Relaxed structures: amorphous SiO2/HfO2 with an oxide layer of 50% Ge and 50% Tb

Each slab has the added oxide between SiO2 below and HfO2 above. Learned potentials melted, quenched and relaxed it. DFT then relaxed only its middle, for up to 12 steps.

A slab (Ge4Hf24O110Si24Tb4), relaxed in r2SCAN:
166
Lattice="10.5 0 0 0 10.5 0 0 0 29" pbc="T T F"
O 8.393 4.509 5.068
O 8.244 7.063 5.058
O 7.973 9.884 5.143
O 0.347 5.81 5.279
O 7.394 2.097 5.41
O 5.726 4.216 5.543
O 3.001 4.612 5.572
Si 9.213 5.822 5.594
O 9.852 1.128 5.746
Si 7.237 3.66 5.847
Si 8.248 0.815 5.919
Si 8.273 8.459 5.899
O 0.649 3.451 5.99
Si 1.443 4.853 6.082
O 4.195 2.248 6.179
Si 4.308 3.884 6.266
O 9.821 8.393 6.336
Si 0.405 1.994 6.626
O 1.873 1.411 6.877
O 1.326 9.439 7.146
O 9.158 5.789 7.221
Si 3.43 1.327 7.267
O 7.431 8.527 7.315
O 3.8 10.243 7.371
O 7.784 0.582 7.472
O 7.485 3.846 7.459
O 1.698 5.361 7.613
Si 0.031 8.687 7.739
O 4.382 4.26 7.87
O 3.086 7.684 7.933
O 10.147 2.132 8.022
Si 2.68 9.255 7.994
Si 8.338 4.94 8.317
Si 7.905 9.722 8.353
Si 1.965 6.646 8.552
O 0.535 7.417 8.609
O 3.798 1.893 8.739
O 9.495 9.501 8.683
Si 4.468 3.271 9.148
O 9.404 4.262 9.315
O 7.379 5.9 9.282
Si 9.755 2.686 9.485
O 2.282 9.617 9.533
O 5.99 3.033 9.587
O 7.062 9.891 9.643
O 2.571 6.218 10.02
O 8.402 2.016 10.087
O 3.525 3.801 10.331
O 5.849 8.004 10.362
O 0.5 2.475 10.472
Si 6.517 6.564 10.498
Si 6.919 2.316 10.684
O 5.223 5.591 10.838
Si 6 9.661 10.85
Si 3.589 5.31 10.896
Si 2.824 9.89 11.033
O 4.407 9.909 10.957
O 6.319 0.908 11.24
O 2.312 0.825 11.556
Si 1.042 1.808 11.849
O 7.387 6.665 11.92
O 2.348 8.666 12.044
O 6.952 3.172 12.062
O 10.355 0.751 12.302
O 6.595 9.367 12.416
O 3.375 5.159 12.484
O 1.336 2.908 12.965
O 0.826 6.434 13.038
Ge 6.69 7.766 13.144
Tb 5.464 4.389 13.244
Si 1.477 7.903 13.167
Tb 7.223 1.083 13.316
O 0.036 8.746 13.307
O 5.293 6.837 13.625
Si 10.414 10.363 13.658
O 5.191 2.026 13.88
Tb 1.839 4.702 13.996
O 8.547 5.207 14.098
O 1.309 0.089 14.446
O 9.06 0.177 14.415
O 8.123 2.587 14.629
Tb 9.456 7.046 14.64
O 2.329 7.741 14.606
O 7.533 8.159 14.627
Si 7.99 4.129 15.117
O 3.846 5.162 15.242
O 4.805 9.301 15.231
O 6.383 4.405 15.302
Hf 4.703 0.905 15.354
Hf 4.311 7.342 15.353
O 6.736 0.485 15.542
O 2.928 1.805 15.706
O 0.694 5.75 15.794
Ge 1.504 0.873 16
O 0.139 8.448 16.117
Hf 8.648 1.396 16.273
O 0.071 1.73 16.359
O 8.861 3.986 16.47
Ge 1.405 7.278 16.463
Hf 6.655 9.147 16.606
O 5.799 7.199 16.715
O 5.16 2.318 16.884
Hf 4.836 4.312 16.855
O 8.585 9.913 16.898
O 8.714 6.768 16.998
O 3.05 7.247 17.076
O 1.836 10.277 17.318
Hf 10.017 5.141 17.608
O 5.279 10.277 17.692
Hf 9.513 8.467 17.901
O 8.095 1.961 18.108
O 6.366 4.507 18.14
O 3.438 4.399 18.23
O 0.682 6.947 18.151
Ge 4.937 1.334 18.364
O 0.701 3.83 18.372
O 7.492 8.395 18.523
Hf 6.937 6.445 18.67
O 3.287 1.581 18.894
O 8.65 5.066 19.081
O 4.99 6.51 19.242
Hf 3.067 6.889 19.241
Hf 1.923 0.008 19.26
Hf 7.566 3.293 19.353
O 0.03 9.484 19.387
O 5.817 2.079 19.635
Hf 2.18 3.468 19.556
O 2.804 8.79 19.594
O 1.075 1.713 20.059
O 1.861 5.552 20.215
O 7.026 6.2 20.739
O 9.415 7.216 20.915
O 8.778 3.082 21.045
O 3.709 3.605 21.247
Hf 10.134 9.135 21.321
O 3.727 0.226 21.407
O 6.34 0.224 21.356
O 9.047 0.328 21.385
O 6.238 3.671 21.366
O 3.777 7.075 21.371
O 0.955 3.698 21.59
Hf 0.286 5.694 21.573
Hf 5.217 1.952 21.743
Hf 10.385 1.896 21.85
Hf 5.323 5.485 21.773
O 1.027 0.039 21.914
O 1.049 7.643 22.12
Hf 5.124 9.165 22.085
Hf 7.898 6.907 22.444
O 5.922 7.433 22.575
Hf 7.809 3.598 22.768
O 9.202 5.331 22.78
Hf 7.677 0.285 22.921
Hf 2.503 3.701 22.892
O 8.637 8.806 22.883
Hf 2.743 7.048 23.029
Hf 2.603 0.421 23.053
O 3.85 2.022 23.283
O 6.571 2.037 23.251
O 3.928 5.313 23.292
O 6.772 5.272 23.27
O 1.474 5.456 23.334
O 9.046 1.955 23.402
O 1.372 2.031 23.455
O 3.304 9.002 23.478
O 6.061 9.842 23.66

A slab (Ge4Hf24O110Si24Tb4), relaxed in r2SCAN:
166
Lattice="10.5 0 0 0 10.5 0 0 0 29" pbc="T T F"
O 4.413 2.258 5.14
O 3.94 5.146 5.19
O 2.058 3.404 5.329
O 4.41 7.723 5.444
O 5.436 10.142 5.531
O 2.868 0.084 5.601
O 1.858 6.798 5.599
O 9.622 7.086 5.648
Si 3.628 3.621 5.674
O 0.536 1.276 5.837
O 7.02 7.79 5.806
Si 4.308 0.776 5.888
Si 3.434 6.524 5.926
O 0.703 9.109 6.018
Si 5.616 8.594 6.095
O 10.113 3.799 6.169
Si 0.883 2.815 6.258
O 7.891 5.193 6.279
Si 0.564 7.515 6.276
Si 1.424 10.497 6.337
Si 8.194 6.815 6.399
Si 8.693 3.921 6.943
O 8.135 2.381 6.99
O 3.928 3.719 7.263
O 4.317 1.161 7.48
O 3.536 6.479 7.536
O 5.439 8.671 7.712
O 1.507 2.741 7.774
O 0.491 7.145 7.872
O 1.609 0.13 7.959
O 6.822 0.281 8.008
O 8.406 7.182 7.98
Si 4.563 2.6 8.217
Si 7.302 1.797 8.274
O 6.127 2.892 8.315
O 8.848 4.271 8.503
Si 1.221 1.483 8.761
Si 9.74 7.282 8.918
Si 6.03 9.64 8.862
Si 3.587 6.447 9.162
O 10.293 1.599 9.475
O 5.187 6.327 9.519
O 4.137 2.561 9.733
O 4.827 10.398 9.721
O 7.849 1.85 9.776
O 9.949 8.637 9.768
O 2.959 7.764 9.883
O 2.221 1.139 10.039
Si 8.828 4.818 10.002
O 9.828 6.067 9.97
O 6.943 8.841 9.953
O 2.927 5.179 10.062
Si 3.84 1.08 10.398
O 7.36 5.21 10.53
Si 9.217 2.102 10.56
O 9.441 3.666 10.945
Si 5.958 5.902 10.861
Si 10.115 8.32 11.374
Si 2.555 7.928 11.49
Si 7.263 8.396 11.486
O 0.967 7.517 11.634
O 5.009 4.902 11.749
Si 3.32 5.069 11.653
O 8.673 7.619 11.693
O 4.193 1.244 11.925
O 6.19 7.206 11.862
O 9.02 1.414 11.982
O 3.309 6.644 12.204
O 2.907 9.288 12.182
O 10.123 9.672 12.228
O 7.418 9.741 12.399
Si 8.829 0.004 12.732
O 2.793 4.315 12.956
Tb 3.198 0.45 13.579
O 1.341 1.527 13.88
Tb 4.717 5.827 14.058
O 9.002 0.312 14.285
O 9.336 6.928 14.566
O 1.73 7.851 14.639
Ge 10.347 1.353 14.791
O 3.97 2.342 14.793
O 10.057 3.076 14.849
O 6.492 4.509 14.818
O 4.553 7.821 14.767
Tb 2.024 3.523 14.979
Tb 8.747 4.786 14.983
Ge 0.326 7.153 15.402
Ge 3.154 8.354 15.61
O 3.514 5.089 15.718
Hf 5.567 2.842 15.753
O 0.409 5.355 15.822
O 3.09 10.092 15.85
O 6.806 1.374 15.901
O 0.358 0.544 16.234
O 0.459 7.621 17.131
O 3.019 7.631 17.21
O 2.152 2.392 17.299
O 8.63 4.436 17.274
O 5.48 4.275 17.379
O 4.954 1.824 17.512
O 5.216 9.862 17.539
O 8.842 1.707 17.551
O 5.446 6.853 17.604
O 8.518 6.888 17.58
Hf 7.02 0.426 17.706
Hf 3.741 5.638 17.668
Hf 3.364 0.464 17.783
Hf 10.341 5.686 17.831
Ge 10.311 0.554 17.894
Hf 6.989 5.604 18.014
O 8.985 9.829 17.986
O 1.786 5.185 18.052
O 1.285 10.071 18.37
Hf 1.836 8.173 18.888
Hf 8.749 3.02 19.023
Hf 1.856 3.286 19.043
Hf 5.147 8.375 18.982
Hf 5.243 2.998 19.107
Hf 8.589 8.192 19.093
O 3.69 4.248 19.229
O 10.387 4.18 19.237
O 6.935 9.34 19.203
O 3.442 9.469 19.227
O 0.024 1.628 19.402
O 6.959 1.601 19.398
O 7.037 4.149 19.393
O 3.442 1.708 19.536
O 3.491 6.925 19.501
O 10.492 7.11 19.493
O 7.015 6.857 19.602
O 1.744 2.814 21.166
O 5.245 2.812 21.164
O 8.746 2.812 21.164
O 1.744 8.065 21.174
O 5.244 8.063 21.169
O 8.749 8.062 21.172
O 1.747 0.287 21.363
O 5.247 0.286 21.361
O 8.751 0.285 21.364
O 1.747 5.539 21.366
O 5.245 5.538 21.365
O 8.748 5.537 21.364
Hf 3.497 1.401 21.649
Hf 6.999 1.4 21.648
Hf 10.498 1.401 21.651
Hf 3.496 6.653 21.657
Hf 6.998 6.651 21.655
Hf 10.497 6.653 21.658
Hf 5.246 4.063 22.75
Hf 1.746 4.065 22.752
Hf 8.747 4.063 22.75
Hf 1.747 9.318 22.756
Hf 5.247 9.316 22.753
Hf 8.749 9.315 22.755
O 3.499 2.77 23.12
O 6.997 2.771 23.118
O 10.494 2.769 23.123
O 3.502 8.022 23.128
O 6.994 8.023 23.123
O 10.495 8.02 23.132
O 3.495 5.211 23.18
O 6.997 5.211 23.178
O 10.497 5.21 23.18
O -0.001 10.462 23.179
O 3.496 10.463 23.176
O 6.998 10.463 23.175

A slab (Ge4Hf24O110Si24Tb4), relaxed in r2SCAN:
166
Lattice="10.5 0 0 0 10.5 0 0 0 29" pbc="T T F"
O 0.461 9.756 5.085
O 0.655 1.933 5.191
O 9.621 7.134 5.28
O 3.019 0.403 5.518
O 9.746 4.379 5.584
Si 1.363 0.512 5.694
Si 9.87 8.713 5.779
O 8.379 9.39 5.769
Si 10.28 2.947 6.175
Si 9.252 5.818 6.228
O 5.738 10.232 6.198
O 7.651 5.815 6.634
O 3.642 8.702 6.636
Si 4.124 10.233 6.575
O 8.962 2.128 6.713
O 4.944 6.432 6.712
Si 7.14 9.61 6.826
O 2.16 6.698 7.175
O 0.056 8.493 7.232
O 1.25 0.537 7.311
Si 3.674 7.267 7.347
Si 6.43 6.566 7.426
O 0.745 3.134 7.491
O 6.796 8.162 7.489
O 10.139 5.967 7.585
Si 0.728 7.141 7.827
O 7.773 0.113 7.939
O 4.055 0.388 8.069
Si 8.644 1.46 8.165
Si 0.999 1.764 8.348
O 6.143 5.999 8.948
O 3.961 7.389 8.942
O 10.044 1.398 9.004
O 7.615 2.384 9.014
O 2.3 1.964 9.269
Si 3.746 1.205 9.44
O 0.662 7.41 9.361
O 5.005 2.192 9.659
Si 6.505 2.516 10.189
O 8.694 5.613 10.201
Si 7.035 5.551 10.299
Si 3.418 7.235 10.443
O 6.541 4.06 10.645
Si 0.629 8.365 10.646
O 0.169 9.912 10.707
O 3.552 0.305 10.766
O 3 5.7 10.851
O 2.23 8.306 10.859
O 6.877 1.563 11.45
Si 9.716 5.949 11.456
O 10.079 7.538 11.547
O 0.623 5.174 11.564
O 6.74 6.436 11.639
O 4.469 7.717 11.57
Si 0.02 0.299 12.096
O 9.362 1.431 12.188
Si 2.091 5.467 12.213
Si 3.059 0.466 12.325
O 1.487 0.909 12.378
Si 7.826 1.545 12.783
O 8.916 5.662 12.824
Si 3.604 7.918 12.942
Si 7.5 6.403 13.088
O 2.361 6.86 13.061
O 3.162 9.483 13.062
O 4.119 1.238 13.218
O 10.038 9.668 13.164
O 2.417 4.329 13.303
O 7.537 0.006 13.505
O 7.776 7.982 13.58
O 7.425 2.603 13.875
Si 8.658 9.334 13.906
O 4.586 7.819 14.192
O 6.805 5.722 14.333
Tb 5.264 10.155 14.254
O 0.575 3.168 15.048
Ge 2.077 4.084 15.033
O 3.511 3.135 15.47
Tb 6.513 3.817 15.543
O 8.992 9.246 15.47
O 1.334 8.053 15.65
O 5.122 1.034 15.947
Tb 6.904 7.317 16.078
Tb 3.395 7.426 16.145
O 2.117 5.403 16.164
O 5.422 8.978 16.186
O 2.069 0.619 16.277
Ge 3.485 1.597 16.283
Ge 9.877 2.989 16.333
O 8.614 4.248 16.315
Ge 10.265 8.178 16.286
O 5.295 5.795 16.419
O 9.101 6.876 16.44
O 9.072 1.496 16.566
O 6.467 3.664 17.783
O 0.24 3.78 17.759
O 7.344 9.053 17.848
O 10.47 9.141 17.785
O 3.474 9.175 17.896
Hf 5.487 10.155 17.858
O 3.711 1.323 18.076
Hf 8.986 5.385 18.102
O 6.968 1.03 18.189
O 3.586 4.014 18.183
O 7.15 6.363 18.179
O 3.496 6.566 18.197
Hf 8.811 0.142 18.277
O 0.23 6.404 18.269
Hf 1.904 0.048 18.35
Hf 1.907 5.174 18.422
Hf 5.266 5.217 18.427
O 0.171 1.088 18.456
O 8.77 3.807 19.417
Hf 6.93 2.586 19.553
Hf 7.193 7.903 19.626
O 5.412 9.039 19.567
Hf 3.671 2.648 19.72
Hf 0.009 2.66 19.664
Hf 0.078 7.903 19.683
Hf 3.588 7.96 19.663
O 1.771 9.056 19.769
O 8.909 9.116 19.829
O 1.715 3.788 19.874
O 8.755 1.336 20.043
O 5.366 3.868 20.032
O 8.876 6.552 20.039
O 2.05 1.241 20.069
O 5.295 1.334 20.119
O 1.905 6.522 20.122
O 5.334 6.586 20.063
O 0.101 2.454 21.759
O 3.598 2.455 21.756
O 7.099 2.456 21.756
O 0.103 7.706 21.752
O 3.601 7.705 21.754
O 7.103 7.706 21.753
O 3.6 10.428 21.949
O 0.097 5.178 21.953
O 3.601 5.178 21.952
O 7.098 5.178 21.951
O 0.1 10.427 21.952
O 7.102 10.43 21.951
Hf 1.85 1.042 22.24
Hf 5.351 1.043 22.238
Hf 8.852 1.043 22.242
Hf 1.849 6.292 22.236
Hf 5.35 6.293 22.238
Hf 8.848 6.292 22.239
Hf 0.099 3.706 23.343
Hf 3.599 3.705 23.341
Hf 7.097 3.706 23.341
Hf 0.1 8.954 23.34
Hf 3.6 8.956 23.338
Hf 7.101 8.957 23.338
O 1.85 2.41 23.713
O 5.349 2.409 23.711
O 8.851 2.411 23.713
O 1.849 7.66 23.707
O 5.352 7.662 23.709
O 8.85 7.661 23.71
O 1.849 4.851 23.764
O 5.349 4.852 23.765
O 8.846 4.852 23.767
O 1.851 10.101 23.766
O 5.349 10.102 23.763
O 8.849 10.103 23.768

A slab (Ge4Hf24O110Si24Tb4), relaxed in r2SCAN:
166
Lattice="10.5 0 0 0 10.5 0 0 0 29" pbc="T T F"
O 3.448 8.718 5.184
O 0.634 7.739 5.339
O 6.03 9.548 5.314
O 8.596 8.468 5.673
O 4.009 0.845 5.78
O 7.993 0.663 5.946
Si 2.166 7.961 5.91
Si 4.506 9.771 5.895
O 9.42 3.087 6.064
O 2.666 6.396 6.136
Si 7.485 9.611 6.087
O 3.148 3.468 6.248
O 9.349 5.873 6.156
Si 9.773 7.464 6.228
O 10.472 0.589 6.33
Si 9.185 1.55 6.624
Si 3.411 1.947 6.843
Si 2.521 4.906 6.844
Si 9.834 4.478 6.869
O 0.948 4.583 7.018
O 1.863 9.152 7.024
Si 1.078 0.036 7.386
O 2.069 1.305 7.501
O 4.611 9.432 7.493
O 7.209 9.273 7.65
O 10.144 7.732 7.805
O 4.399 2.02 8.141
O 8.902 1.745 8.224
O 3.348 5.159 8.202
O 9.188 4.302 8.358
Si 5.838 8.989 8.448
O 0.243 10.16 8.726
O 5.655 7.423 8.836
Si 9.993 8.742 9.149
Si 9.152 2.981 9.296
Si 4.741 1.023 9.383
O 5.737 10.206 9.51
O 3.306 0.386 9.78
Si 3.255 5.223 9.787
O 8.635 9.066 10.046
O 0.026 2.862 10.203
O 7.844 3.224 10.213
O 2.538 3.838 10.236
O 2.554 6.628 10.206
O 0.298 7.839 10.191
O 4.77 5.374 10.338
O 5.475 2.035 10.387
Si 5.633 6.745 10.378
O 7.893 0.854 10.972
Si 6.953 2.14 11.023
Si 1.413 2.999 11.061
O 7.029 6.272 11.113
Si 1.607 7.638 11.051
Si 2.799 0.139 11.286
O 4.884 7.873 11.278
O 2.105 9.157 11.433
O 1.901 1.503 11.528
Si 8.189 9.843 11.469
O 6.748 9.374 12.156
O 4.176 10.428 12.171
O 1.264 3.978 12.383
O 1.229 6.771 12.358
Si 5.163 9.073 12.356
O 6.633 2.546 12.54
Si 7.438 5.661 12.576
O 9.334 9.878 12.586
O 8.552 4.457 12.69
Si 1.415 5.391 13.174
O 6.044 5.038 13.283
O 8.051 6.833 13.494
Si 5.75 3.403 13.559
O 4.206 3.146 13.683
O 4.57 8.567 13.773
O 1.846 0.698 14.166
Ge 9.401 4.073 14.211
O 0.168 5.366 14.25
O 2.605 5.62 14.221
Tb 10.228 0.144 14.36
O 10.108 2.539 14.405
Hf 3.03 9.603 14.789
O 1.138 8.87 14.869
O 6.507 3.153 14.983
Tb 2.762 2.481 15.174
Tb 4.593 6.164 15.205
Ge 8.065 6.642 15.263
O 8.587 4.88 15.611
O 6.469 6.987 15.668
O 3.839 0.618 15.8
Tb 1.107 6.925 15.773
O 8.215 0.946 15.948
O 9.294 7.694 15.914
O 3.352 7.855 15.95
Ge 6.886 2.045 16.225
O 3.908 4.239 16.392
O 5.543 1.846 17.38
O 2.416 2.272 17.442
O 7.677 2.941 17.552
O 10.403 6.099 17.645
O 2.46 6.213 17.643
O 2.475 9.627 17.662
O 10.29 9.716 17.67
O 10.177 2.641 17.753
O 4.932 6.207 17.768
O 7.868 6.17 17.792
O 5.018 9.54 17.812
O 7.801 9.603 17.791
Hf 3.738 0.751 17.912
Hf 9.017 0.817 17.98
Hf 9.006 4.464 18.044
Ge 3.699 4.785 18.032
Hf 8.942 7.959 18.019
Hf 3.7 7.973 18.057
Hf 1.2 2.552 19.111
Hf 6.361 2.625 19.229
O 2.33 4.337 19.187
Hf 1.129 6.135 19.248
Hf 6.417 6.172 19.23
Hf 6.389 9.643 19.247
Hf 1.14 9.674 19.233
O 7.567 0.986 19.394
O 4.926 4.258 19.381
O 2.307 0.856 19.512
O 7.529 4.378 19.528
O 2.25 7.897 19.508
O 7.496 7.885 19.533
O 10.229 7.875 19.629
O 10.275 0.869 19.665
O 4.993 0.955 19.673
O 10.287 4.442 19.664
O 4.997 7.857 19.722
O 0.876 2.642 21.34
O 6.126 2.632 21.341
O 0.878 6.13 21.335
O 6.128 6.134 21.338
O 0.878 9.633 21.34
O 6.129 9.628 21.341
O 3.601 2.631 21.534
O 8.849 2.636 21.532
O 3.603 6.131 21.531
O 8.852 6.134 21.528
O 3.602 9.63 21.532
O 8.854 9.637 21.534
Hf 4.717 0.881 21.825
Hf 9.966 0.887 21.824
Hf 4.718 4.383 21.824
Hf 9.969 4.385 21.822
Hf 4.721 7.881 21.824
Hf 9.969 7.883 21.819
Hf 2.132 2.633 22.923
Hf 7.383 2.633 22.924
Hf 2.133 6.131 22.92
Hf 7.386 6.132 22.922
Hf 2.134 9.63 22.922
Hf 7.384 9.631 22.923
O 0.84 0.888 23.294
O 3.28 0.879 23.347
O 6.089 0.882 23.294
O 8.53 0.884 23.349
O 0.841 4.389 23.297
O 3.283 4.381 23.348
O 6.092 4.386 23.294
O 8.533 4.383 23.347
O 0.842 7.882 23.291
O 3.282 7.881 23.348
O 6.093 7.883 23.298
O 8.534 7.882 23.344

A slab (Ge4Hf24O110Si24Tb4), relaxed in r2SCAN:
166
Lattice="10.5 0 0 0 10.5 0 0 0 29" pbc="T T F"
O 0.962 0.732 5.207
O 6.463 9.793 5.154
O 8.982 10.395 5.214
O 3.79 0.089 5.435
O 8.366 7.775 5.391
O 9.45 2.54 5.455
O 7.145 3.904 5.534
Si 7.912 9.303 5.732
Si 9.97 1.032 5.815
O 9.337 5.275 5.764
O 4.889 5.607 5.838
O 4.597 8.189 5.882
Si 5.062 9.721 5.992
Si 2.286 0.317 6.071
O 4.737 3.018 6.077
Si 8.681 3.822 6.102
Si 5.747 4.28 6.269
Si 9.066 6.73 6.446
Si 4.341 6.861 6.743
O 0.046 7.358 6.776
O 1.889 9.407 6.783
O 2.49 1.681 6.945
O 2.732 6.909 7.088
Si 3.699 2.698 7.267
Si 1.471 7.931 7.34
O 9.979 0.842 7.431
O 7.829 9.237 7.366
O 5.452 10.163 7.531
O 8.748 3.639 7.722
O 8.011 6.479 7.706
O 3.157 4.156 7.808
O 6.177 4.528 7.82
O 5.326 6.929 8.052
O 0.675 4.201 8.446
Si 6.609 5.971 8.427
Si 6.807 9.943 8.421
O 4.516 2.015 8.486
O 7.64 0.802 8.799
Si 9.267 0.842 8.881
O 1.141 8.098 8.892
Si 9.717 3.731 9.033
Si 2.221 4.191 9.148
O 9.711 2.217 9.645
O 9.731 9.963 9.589
O 2.484 0.421 9.817
Si 3.653 1.566 9.794
O 6.356 9.242 9.787
O 6.644 5.672 9.992
Si 0.085 8.652 9.976
O 2.719 2.913 10.067
O 9.33 4.794 10.222
O 2.564 5.462 10.152
O 9.586 7.458 10.423
O 4.854 0.89 10.678
O 3.861 8.934 10.72
Si 5.28 9.794 10.89
Si 2.5 9.832 11.049
O 1.086 9.071 11.147
Si 9.338 6.083 11.236
Si 6.468 5.578 11.587
Ge 3.259 5.671 11.767
O 4.964 6.194 11.898
O 7.912 6.201 12.047
O 0.047 5.906 12.335
O 6.409 4.151 12.381
O 5.812 9.551 12.357
O 2.755 10.377 12.521
O 2.507 7.084 12.575
O 2.723 4.448 12.887
Si 1.034 6.779 13.281
O 0.383 8.207 13.567
Tb 4.115 9.2 13.588
O 6.247 1.989 13.867
Si 6.159 3.628 13.892
O 4.737 3.991 14.544
O 3.687 1.087 14.557
O 1.413 6.079 14.735
O 0.568 0.314 14.848
Ge 10.293 9.246 14.806
Si 5.233 1.204 14.903
Hf 2.825 4.3 14.891
O 7.296 4.306 14.907
O 8.61 9.32 14.869
O 5.701 10.16 15.1
O 2.869 9.08 15.534
Hf 2.188 0.676 15.853
O 1.936 2.715 15.862
Tb 7.64 0.259 16.034
O 3.488 5.772 16.145
O 5.58 1.966 16.28
O 8.613 2.21 16.269
Hf 2.241 7.38 16.287
O 0.359 8.483 16.314
Ge 7.729 3.684 16.473
O 1.193 0.372 17.702
O 6.413 3.88 17.686
O 8.841 4.309 17.733
O 9.048 0.069 17.878
O 3.814 0.443 17.907
Tb 10.385 2.346 17.858
Tb 4.999 5.722 17.942
O 6.369 7.626 17.915
O 3.696 7.755 17.877
O 6.425 0.282 18.012
O 3.803 3.748 18.127
O 1.273 7.062 18.058
O 0.856 4.375 18.172
Hf 5.099 2.154 18.259
O 9.364 7.228 18.339
Hf 10.416 9.109 18.272
Hf 5.194 9.205 18.427
Ge 0.026 5.829 18.823
Hf 7.83 0.41 19.549
Hf 2.483 0.506 19.497
O 1.416 2.212 19.549
Hf 7.733 3.948 19.531
Hf 7.676 7.408 19.53
O 6.6 2.214 19.649
Hf 2.426 3.978 19.575
O 6.66 5.656 19.646
Hf 2.583 7.444 19.635
O 1.388 9.19 19.649
O 9.122 2.188 19.802
O 3.848 5.763 19.891
O 6.611 9.166 19.909
O 3.911 2.034 20.029
O 9.213 5.46 20.034
O 3.92 9.183 20.022
O 9.159 9.204 19.997
O 1.312 5.806 20.133
O 2.761 0.419 21.671
O 8.014 0.425 21.656
O 2.761 3.908 21.677
O 8.014 3.92 21.657
O 2.764 7.406 21.67
O 8.016 7.418 21.654
O 0.038 0.421 21.866
O 5.284 0.42 21.854
O 0.039 3.919 21.869
O 5.286 3.918 21.86
O 0.042 7.421 21.861
O 5.287 7.417 21.85
Hf 9.423 2.171 22.148
Hf 9.425 5.671 22.144
Hf 4.171 9.167 22.148
Hf 9.426 9.17 22.145
Hf 4.166 2.168 22.156
Hf 4.169 5.667 22.155
Hf 6.755 0.421 23.239
Hf 6.758 3.921 23.241
Hf 6.757 7.42 23.236
Hf 1.506 0.416 23.257
Hf 1.504 3.916 23.261
Hf 1.506 7.416 23.255
O 2.797 2.161 23.634
O 8.045 2.174 23.613
O 2.796 5.665 23.63
O 8.046 5.674 23.608
O 2.798 9.162 23.618
O 8.045 9.171 23.606
O 0.354 2.168 23.685
O 5.606 2.17 23.676
O 0.354 5.671 23.681
O 5.606 5.674 23.676
O 0.355 9.168 23.683
O 5.606 9.17 23.669
